Relaxed structures: amorphous Sn37In34Ga29 oxide

A learned potential made each cell by melting and quenching, and DFT then relaxed it at 0 K.

A cell of the glass, with its volume free (Ga11In13O64Sn14), relaxed in r2SCAN+rVV10:
102
Lattice="10.8321 0 0 0 10.8321 0 0 0 10.8321" pbc="T T T"
Ga 9.71 8.828 0.018
Sn 2.035 9.188 0.236
O 0.236 2.604 0.425
O 9.766 5 0.625
Ga 7.323 10.812 0.713
In 7.815 5.871 0.822
O 2.823 7.353 0.886
Ga 10.058 1.061 1.029
O 3.018 4.401 1.046
O 5.582 6.462 1.177
O 9.052 10.191 1.228
O 0.314 8.586 1.277
Ga 4.45 0.847 1.388
O 3.663 9.952 1.351
O 6.271 1.268 1.528
In 4.831 8.315 1.944
O 0.884 5.686 1.979
Sn 10.535 3.923 2.099
O 6.532 9.528 2.138
O 9.229 2.331 2.253
O 0.452 0.425 2.432
O 7.613 4.827 2.531
Ga 3.366 3.434 2.59
O 5.229 3.575 2.637
Ga 2.098 6.857 2.672
In 7.184 2.763 2.775
O 3.581 1.505 2.883
O 1.329 3.1 3.128
Sn 10.822 9.398 3.102
In 5.634 5.503 3.161
O 3.888 7.034 3.359
O 9.428 7.936 3.379
O 1.805 8.592 3.394
Sn 7.673 8.987 3.645
O 6.536 7.337 3.732
O 8.951 10.485 4.001
Sn 0.749 1.463 4.116
O 10.242 4.465 4.054
O 3.118 4.588 4.063
Ga 4.138 1.003 4.649
O 1.277 6.432 4.568
Ga 1.255 4.544 4.738
O 7.629 2.737 4.823
O 0.532 10.332 4.931
In 10.083 6.715 5.045
O 5.872 0.287 5.083
In 2.895 7.764 5.17
O 2.334 1.281 5.284
O 5.641 5.234 5.264
O 8.312 5.752 5.375
O 3.629 9.938 5.4
O 10.171 1.898 5.471
O 4.751 2.502 5.551
O 7.213 8.87 5.649
Sn 9.048 3.836 5.728
Sn 6.687 6.861 5.775
Sn 3.993 4.292 5.881
Sn 9.535 10.665 5.92
Ga 5.452 9.573 6.044
O 2.035 3.616 6.209
O 4.805 7.715 6.198
O 9.789 8.474 6.212
In 6.566 1.92 6.497
O 10.691 4.981 6.456
Sn 2.002 10.556 6.555
O 2.918 5.954 6.788
O 1.975 8.526 7.03
O 8.186 0.555 7.204
O 7.767 3.604 7.393
O 0.122 10.617 7.48
O 4.885 4.167 7.685
O 7.25 6.731 7.726
Sn 1.57 4.723 7.832
O 5.541 9.476 7.894
In 10.786 8.535 7.968
O 2.839 0.522 8.162
In 3.683 7.484 8.154
O 5.484 1.553 8.36
Sn 6.519 4.961 8.511
O 10.405 2.054 8.629
Ga 9.218 0.594 8.8
O 2.537 3.253 8.929
Ga 4.365 2.871 9.121
O 0.128 4.969 9.132
O 9.085 9.517 9.137
In 6.979 8.358 9.152
Sn 4.594 10.731 9.153
O 5.289 6.714 9.349
O 2.61 5.982 9.419
In 1.469 1.613 9.583
O 3.387 9.084 9.564
In 9.529 3.531 9.797
O 0.45 7.928 9.831
O 7.862 4.75 9.894
O 5.312 4.101 10.146
O 6.184 9.998 10.318
O 3.862 1.342 10.498
O 8.575 1.262 10.455
O 0.82 10.733 10.555
Sn 4.143 5.625 10.791
In 0.872 6.022 10.763
O 8.215 7.686 10.791

A cell of the glass, with its volume free (Ga11In13O64Sn14), relaxed in r2SCAN+rVV10:
102
Lattice="10.8261 0 0 0 10.8261 0 0 0 10.8261" pbc="T T T"
O 4.137 10.376 0.092
O 0.758 4.114 0.154
O 1.717 1.753 0.439
In 10.366 2.028 0.426
O 9.073 9.013 0.366
O 5.604 7.062 0.509
In 2.017 10.509 0.532
O 2.678 6.607 0.842
Sn 5.853 3.039 0.861
O 6.425 9.541 0.873
O 3.808 3.192 1.04
O 8.836 0.729 1.084
In 7.706 7.611 1.11
O 0.727 8.943 1.273
Ga 4.308 6.67 1.783
Ga 9.799 10.088 1.835
Ga 5.099 10.515 1.843
O 9.89 3.195 2.119
O 7.134 3.902 2.09
O 5.656 1.476 2.152
In 0.55 4.542 2.241
O 3.178 0.207 2.367
O 0.279 0.456 2.394
Ga 3.111 2.079 2.361
O 10.603 6.563 2.485
Sn 1.593 7.507 2.518
O 3.586 8.175 2.666
O 4.707 5.318 2.96
O 7.439 6.891 2.994
O 2.11 5.547 3.141
O 9.007 9.106 3.178
O 1.658 2.826 3.27
In 8.568 2.881 3.603
Sn 6.586 5.182 3.588
O 5.362 10.295 3.762
O 4.102 2.717 3.894
O 7.735 0.95 4.023
O 1.446 8.877 4.048
Sn 0.677 1.154 4.15
In 9.321 6.892 4.117
In 3.372 9.717 4.208
Sn 5.754 1.518 4.263
Sn 3.07 4.355 4.524
O 8.562 4.951 4.548
O 6.677 3.292 4.681
Sn 8.367 10.056 4.828
O 10.194 2.392 4.921
O 2.321 0.597 5.077
O 6.031 5.846 5.423
O 10.285 10.516 5.391
O 1.22 4.404 5.483
O 3.153 6.104 5.53
O 0.133 7.107 5.621
O 8.588 8.169 5.624
Ga 0.499 8.911 5.647
O 5.001 0.969 6.057
O 3.895 8.876 6.179
In 7.386 4.554 6.446
Ga 1.31 6.007 6.542
Sn 4.664 6.916 6.503
Sn 10.749 3.373 6.625
O 3.615 3.504 6.586
O 7.468 10.371 6.556
In 2.965 1.518 6.865
O 6.158 8.174 6.935
Sn 5.524 10.1 6.98
O 8.85 3.171 7.07
O 1.241 9.708 7.124
O 0.881 1.816 7.429
Sn 8.067 8.003 7.579
O 2.291 7.097 7.697
O 6.429 3.197 7.837
O 0.239 4.955 7.813
In 10.496 0.124 7.931
O 8.158 5.993 7.867
O 5.262 5.736 7.987
Ga 2.743 9.041 7.994
O 3.69 10.721 8.061
O 9.72 8.878 8.299
Sn 4.58 3.91 8.372
Ga 7.984 2.463 8.602
O 8.63 0.742 8.685
O 4.148 7.977 9.045
O 5.999 10.287 8.972
O 3.648 2.26 9.148
O 2.952 4.775 9.376
O 7.14 8.041 9.454
Ga 4.702 0.742 9.583
In 6.763 5.931 9.601
In 10.025 5.082 9.718
Sn 2.492 6.747 9.693
O 1.931 8.872 9.745
O 9.125 3.186 9.892
O 0.425 6.754 9.966
O 0.152 10.755 10.043
Sn 10.733 8.671 10.086
O 5.626 4.323 10.189
Ga 5.442 8.712 10.157
O 6.295 1.635 10.292
In 7.727 10.717 10.375
Ga 2.451 3.327 10.509
O 8.456 5.971 10.823

A cell of the glass, with its volume free (Ga11In13O64Sn14), relaxed in r2SCAN+rVV10:
102
Lattice="10.8246 0 0 0 10.8246 0 0 0 10.8246" pbc="T T T"
O 5.687 5.854 0.128
O 6.775 8.569 0.248
O 9.94 1.623 0.334
O 9.141 7.593 0.314
O 1.29 8.023 0.277
Sn 2.808 9.305 0.339
O 3.103 4.869 0.422
O 7.721 0.261 0.595
In 5.706 0.604 0.678
O 1.535 2.634 0.912
O 1.685 0.009 1.008
O 8.078 5.176 1.03
O 9.894 9.802 1.02
Sn 7.314 6.972 1.443
O 4.387 9.853 1.448
Ga 10.667 8.158 1.501
Ga 4.455 5.656 1.573
In 6.966 3.425 1.879
In 1.245 4.531 1.906
Sn 9.196 0.591 1.972
O 0.173 6.431 2.178
O 8.631 2.471 2.414
O 5.432 7.149 2.376
O 5.932 1.507 2.522
Sn 1.687 1.288 2.57
O 5.328 4.346 2.566
O 3.006 5.47 2.88
Ga 4.629 8.746 2.924
O 8.464 7.505 3.052
O 10.643 1.163 3.295
O 2.269 2.957 3.333
O 2.83 8.281 3.369
O 10.801 8.945 3.363
O 8.048 10.669 3.513
O 10.705 4.23 3.556
Sn 9.895 6.098 3.788
O 8.271 4.806 3.878
O 2.455 0.078 4.046
In 4.019 3.632 4.047
Ga 6.472 0.787 4.172
Sn 9.353 2.868 4.182
Ga 2.622 6.609 4.218
Ga 1.52 9.313 4.299
O 5.56 9.406 4.331
In 8.982 9.11 4.496
O 4.67 1.78 4.858
O 7.364 2.451 4.918
O 0.933 6.415 4.888
Ga 7.019 5.207 5.111
O 5.469 4.356 5.482
O 3.911 6.82 5.497
O 6.707 6.989 5.595
O 9.434 7.215 5.571
Ga 3.391 0.718 5.743
O 10.093 2.388 5.913
O 2.963 4.255 5.877
O 6.287 0.375 6.084
Sn 5.192 8.364 6.058
O 0.972 8.92 6.051
O 8.984 10.182 6.334
O 1.738 1.239 6.473
Sn 5.968 2.466 6.532
O 3.757 9.777 6.466
O 8.059 4.996 6.663
Sn 0.377 6.841 6.784
In 10.621 0.496 6.943
Sn 4.222 5.337 7.025
Sn 8.011 6.982 7.219
O 4.222 1.708 7.35
In 1.808 3.257 7.27
O 0.323 4.815 7.254
In 9.414 3.628 7.443
O 6.804 8.703 7.468
Sn 7.367 10.635 7.639
O 4.773 7.159 7.772
In 2.175 9.358 7.782
O 7.547 1.932 7.886
O 5.553 4.026 7.944
O 9.766 7.067 8.209
O 1.778 7.335 8.162
O 10.18 1.93 8.521
O 2.979 4.915 8.583
O 0.595 10.33 8.635
Ga 4.254 0.889 8.973
O 7.331 6.441 9.035
O 2.148 2.311 9.101
O 8.678 10.497 9.144
O 5.895 0.013 9.204
O 8.709 3.992 9.386
O 3.226 10.193 9.421
In 6.631 4.484 9.639
In 5.624 7.634 9.6
Sn 8.49 1.798 9.803
Sn 2.18 6.283 9.88
In 0.76 1.04 10.043
In 9.491 5.819 10.108
Ga 2.928 3.14 10.548
O 0.605 5.244 10.531
O 3.689 7.579 10.471
O 4.241 1.834 10.606
O 6.843 2.654 10.711
Ga 8.453 9.417 10.66

A cell of the glass, with its volume free (Ga11In13O64Sn14), relaxed in r2SCAN+rVV10:
102
Lattice="10.922 0 0 0 10.922 0 0 0 10.922" pbc="T T T"
O 9.666 5.493 0.066
O 5.192 1.974 0.272
Sn 5.421 7.88 0.314
Sn 3.068 4.425 0.623
Sn 0.666 1.646 0.728
Ga 7.829 9.505 0.835
O 1.267 10.587 0.814
O 1.44 5.486 0.898
O 8.109 2.627 1.03
In 4.94 0.047 1.118
O 4.526 6.261 1.075
O 9.611 8.694 1.091
O 3.666 8.915 1.142
Sn 6.245 3.395 1.273
In 8.409 6.567 1.349
O 10.006 0.612 1.661
O 4.374 3.933 2.027
O 6.968 8.092 1.952
O 1.295 2.879 2.133
O 7.119 10.749 2.104
O 6.89 5.168 2.391
Sn 0.04 9.797 2.407
Sn 8.384 1.365 2.605
O 1.126 8.11 2.717
In 0.712 5.927 2.849
Ga 3.047 8.126 2.934
O 4.372 0.717 2.98
Sn 4.937 5.787 2.976
O 9.562 6.034 3.04
O 6.617 2.57 3.142
O 2.812 6.228 3.344
O 1.112 0.362 3.377
O 9.667 2.727 3.408
O 4.885 7.73 3.544
In 6.54 9.13 3.703
O 9.497 9.57 3.697
In 8.399 4.425 3.818
Ga 2.86 0.27 3.959
Sn 0.716 2.444 4.011
Ga 5.78 1.29 4.343
O 0.928 4.465 4.386
O 2.908 9.362 4.387
O 7.781 0.825 4.482
O 2.631 2 4.741
O 4.629 4.779 4.666
O 5.503 10.439 4.97
In 2.651 5.241 5.333
O 7.366 5.655 5.268
In 9.512 8.405 5.313
O 7.496 8.658 5.473
O 0.112 1.478 5.722
O 8.975 3.622 5.7
In 8.965 1.588 5.927
O 5.102 2.221 5.859
Ga 5.81 5.023 6.032
O 9.979 6.628 6.323
O 2.261 7.073 6.363
Sn 3.167 8.948 6.37
O 0.178 9.268 6.496
Ga 6.375 9.721 6.554
O 2.589 10.87 6.612
Sn 3.163 2.089 6.682
O 2.32 3.944 6.935
Sn 8.648 5.167 6.884
O 6.972 0.622 7.051
O 4.929 8.733 7.069
O 4.62 5.639 7.249
Sn 0.617 0.167 7.333
O 6.705 3.983 7.357
Ga 6.156 2.232 7.566
In 0.485 7.504 7.631
O 9.615 0.687 7.71
O 1.658 1.747 8.112
O 7.494 6.275 8.064
O 7.482 9.341 8.133
O 4.438 2.102 8.281
O 9.703 4.235 8.316
In 0.778 3.6 8.487
In 3.207 6.427 8.514
O 2.441 8.456 8.469
Sn 8.01 0.245 8.797
O 1.144 5.776 8.888
Ga 8.008 7.777 8.894
In 5.824 5.303 9.03
O 7.396 2.087 9.141
O 9.864 7.839 9.061
O 0.647 10.272 9.238
O 4.908 7.217 9.465
O 3.794 4.674 9.722
Ga 3.798 1.823 9.941
In 8.765 3.577 10.14
O 3.646 0.012 10.233
O 10.657 2.603 10.186
Ga 10.347 9.205 10.271
Sn 2.304 9.491 10.3
O 8.84 10.378 10.376
Ga 0.323 6.283 10.518
O 6.862 4.519 10.605
O 7.426 7.491 10.605
O 2.356 2.657 10.718
O 0.947 8.04 10.743
O 6.118 9.745 10.843

A cell of the glass, with its volume free (Ga11In13O64Sn14), relaxed in r2SCAN+rVV10:
102
Lattice="10.8704 0 0 0 10.8704 0 0 0 10.8704" pbc="T T T"
O 5.531 4.786 0.006
In 2.763 8.736 0.229
O 0.797 9.519 0.412
O 4.004 7.067 0.534
In 7.248 10.646 0.542
O 10.574 6.805 0.624
Sn 6.178 2.846 0.675
Ga 10.063 8.609 0.738
Sn 9.521 2.654 0.809
O 0.1 4.123 0.91
O 8.389 4.398 0.861
O 5.649 0.971 1.218
In 3.645 1.091 1.408
Sn 3.791 5.214 1.434
O 6.459 6.732 1.637
O 4.255 3.209 1.712
O 10.179 1.206 1.938
O 6.163 9.486 2.019
In 1.004 10.805 2.116
O 2.982 9.872 2.162
O 1.985 1.75 2.438
Sn 0.184 5.657 2.355
O 9.544 9.136 2.415
O 6.798 3.239 2.528
O 2.121 5.126 2.479
O 7.845 0.59 2.58
In 7.406 5.254 2.718
O 9.202 6.251 2.843
Ga 5.866 7.937 2.94
O 4.853 5.082 3.253
O 4.022 7.472 3.268
Sn 6.227 0.032 3.53
Ga 9.392 0.25 3.528
Ga 5.19 3.162 3.475
O 4.642 1.3 3.59
O 0.622 7.312 3.595
In 1.809 3.27 3.733
O 10.758 4.085 3.684
Sn 9.238 7.917 4.009
O 0.266 10.62 4.018
Ga 3.478 9.132 4.053
O 7.223 7.391 4.208
O 5.361 9.269 4.486
O 7.583 4.486 4.628
Ga 3.931 6.051 4.601
O 8.609 9.726 4.799
O 9.248 1.507 5.04
In 9.39 3.587 5.148
O 2.384 4.922 5.084
O 2.97 10.492 5.164
O 5.04 3.265 5.338
O 6.481 0.673 5.456
Sn 1.098 6.943 5.522
O 2.161 2.245 5.632
O 9.947 6.662 5.612
O 3.065 7.535 5.581
In 4.244 1.239 5.728
In 1.068 0.258 5.84
O 5.257 6.12 5.961
In 6.328 8.1 6.091
Sn 6.416 4.498 6.25
O 0.879 8.781 6.329
Sn 8.29 0.223 6.374
O 10.837 3.611 6.743
Ga 1.807 3.932 6.685
O 8.318 4.3 7.018
O 10.141 10.806 7.245
O 1.665 5.994 7.294
O 4.693 8.707 7.437
O 7.342 9.587 7.366
In 9.41 6.068 7.531
O 7.526 7.001 7.466
O 7.854 1.731 7.691
Sn 3.261 7.314 7.696
O 4.527 0.865 7.807
O 5.77 3.641 7.931
O 1.722 0.093 7.954
Sn 0.496 9.358 8.181
In 9.46 2.939 8.266
O 2.605 3.371 8.28
Ga 6.155 1.74 8.532
O 9.971 7.976 8.586
O 4.553 6.172 8.776
Ga 5.222 9.859 8.799
Sn 8.01 8.43 8.913
O 2.058 8.246 9.034
Ga 3.035 0.741 9.051
O 10.022 4.887 9.137
Sn 4.259 4.197 9.17
O 6.512 0.137 9.436
O 6.161 8.545 9.839
O 10.476 2.224 9.909
O 5.011 2.438 9.931
O 3.826 10.187 10.027
O 7.909 6.658 10.076
In 1.358 3.324 10.223
O 8.762 9.441 10.544
O 2.41 1.543 10.573
O 2.857 4.682 10.573
Sn 5.906 6.745 10.567
Ga 9.34 5.62 10.68
O 7.846 1.954 10.811

A cell of the glass, with its volume free (Ga11In13O64Sn14), relaxed in r2SCAN+rVV10:
102
Lattice="10.8958 0 0 0 10.8958 0 0 0 10.8958" pbc="T T T"
O 8.169 8.691 0.004
O 5.238 4.529 0.06
O 10.814 4.303 0.246
O 8.033 4.191 0.638
Sn 10.013 8.419 0.724
O 4.871 1.458 0.778
O 9.662 6.5 0.907
Sn 6.213 8.522 0.882
O 1.48 1.87 0.993
Ga 9.422 3.045 1.007
Ga 6.956 1.06 1.209
In 10.875 0.402 1.383
Sn 3.551 0.04 1.545
O 2.61 5.289 1.484
O 4.212 9.019 1.468
O 8.924 1.258 1.574
O 0.957 7.855 1.605
In 0.598 5.732 1.72
In 6.486 5.107 1.848
In 3.131 3.281 1.885
O 6.59 10.257 2.002
O 6.262 7.156 2.279
O 9.93 9.572 2.334
O 1.734 10.575 2.521
O 6.989 2.114 2.808
O 9.751 3.486 2.812
O 4.905 4.016 2.781
O 3.519 1.401 3.056
Ga 1.285 8.823 3.1
O 1.779 3.251 3.521
O 10.68 0.976 3.591
O 7.723 5.473 3.611
Sn 8.84 1.895 3.699
Ga 1.615 1.408 3.79
O 0.412 5.889 3.78
In 5.287 2.368 3.955
O 2.893 8.704 4.014
In 6.643 9.951 4.103
Ga 9.631 9.773 4.176
In 9.577 4.862 4.414
O 8.161 8.521 4.415
O 8.396 0.175 4.615
Ga 3.873 7.38 4.737
O 0.334 9.068 4.739
O 5.478 0.501 4.867
Sn 7.219 6.828 4.941
In 1.734 4.752 4.958
O 3.687 5.605 5.032
O 5.587 8.111 5.136
O 8.357 3.239 5.211
O 1.758 0.902 5.563
In 2.071 9.764 5.846
O 5.474 3.017 5.982
O 10.87 3.981 5.982
O 8.894 6.295 6.039
O 6.29 5.472 6.201
O 2.724 3.564 6.437
O 3.275 7.903 6.458
Sn 4.386 4.592 6.76
O 0.689 6.489 6.846
In 5.6 0.999 6.893
Sn 7.354 3.79 6.871
O 3.858 10.498 6.883
In 1.001 2.258 6.963
Ga 9.925 7.352 7.173
Sn 4.939 8.767 7.271
O 6.517 10.025 7.326
O 10.08 1.248 7.544
O 7.306 1.971 7.659
Ga 10.592 4.853 7.658
O 1.141 9.404 7.763
O 9.281 8.89 7.866
In 2.071 7.37 8.145
O 6.337 7.563 8.058
O 8.852 4.097 8.323
O 5.838 4.229 8.406
O 3.829 5.81 8.384
O 0.958 3.841 8.487
O 4.508 1.586 8.637
Sn 10.553 10.501 8.611
O 10.094 6.331 8.836
In 3.139 0.01 8.863
O 1.408 1.142 8.871
O 3.626 8.774 8.856
Ga 8.607 1.785 8.966
Sn 7.509 9.247 8.97
Ga 5.796 6.119 9.172
O 8.654 10.852 9.33
Sn 5.31 2.731 10.029
Sn 1.046 2.777 10.145
O 5.895 9.607 10.123
Sn 8.96 5.402 10.209
O 7.276 6.366 10.176
O 2.074 7.025 10.218
O 9.989 2.11 10.266
O 7.112 1.911 10.405
O 3.014 3.453 10.385
Sn 3.39 5.468 10.543
O 4.738 7.043 10.648
O 10.884 9.893 10.566
Ga 3.355 8.451 10.717
O 2.69 10.275 10.768
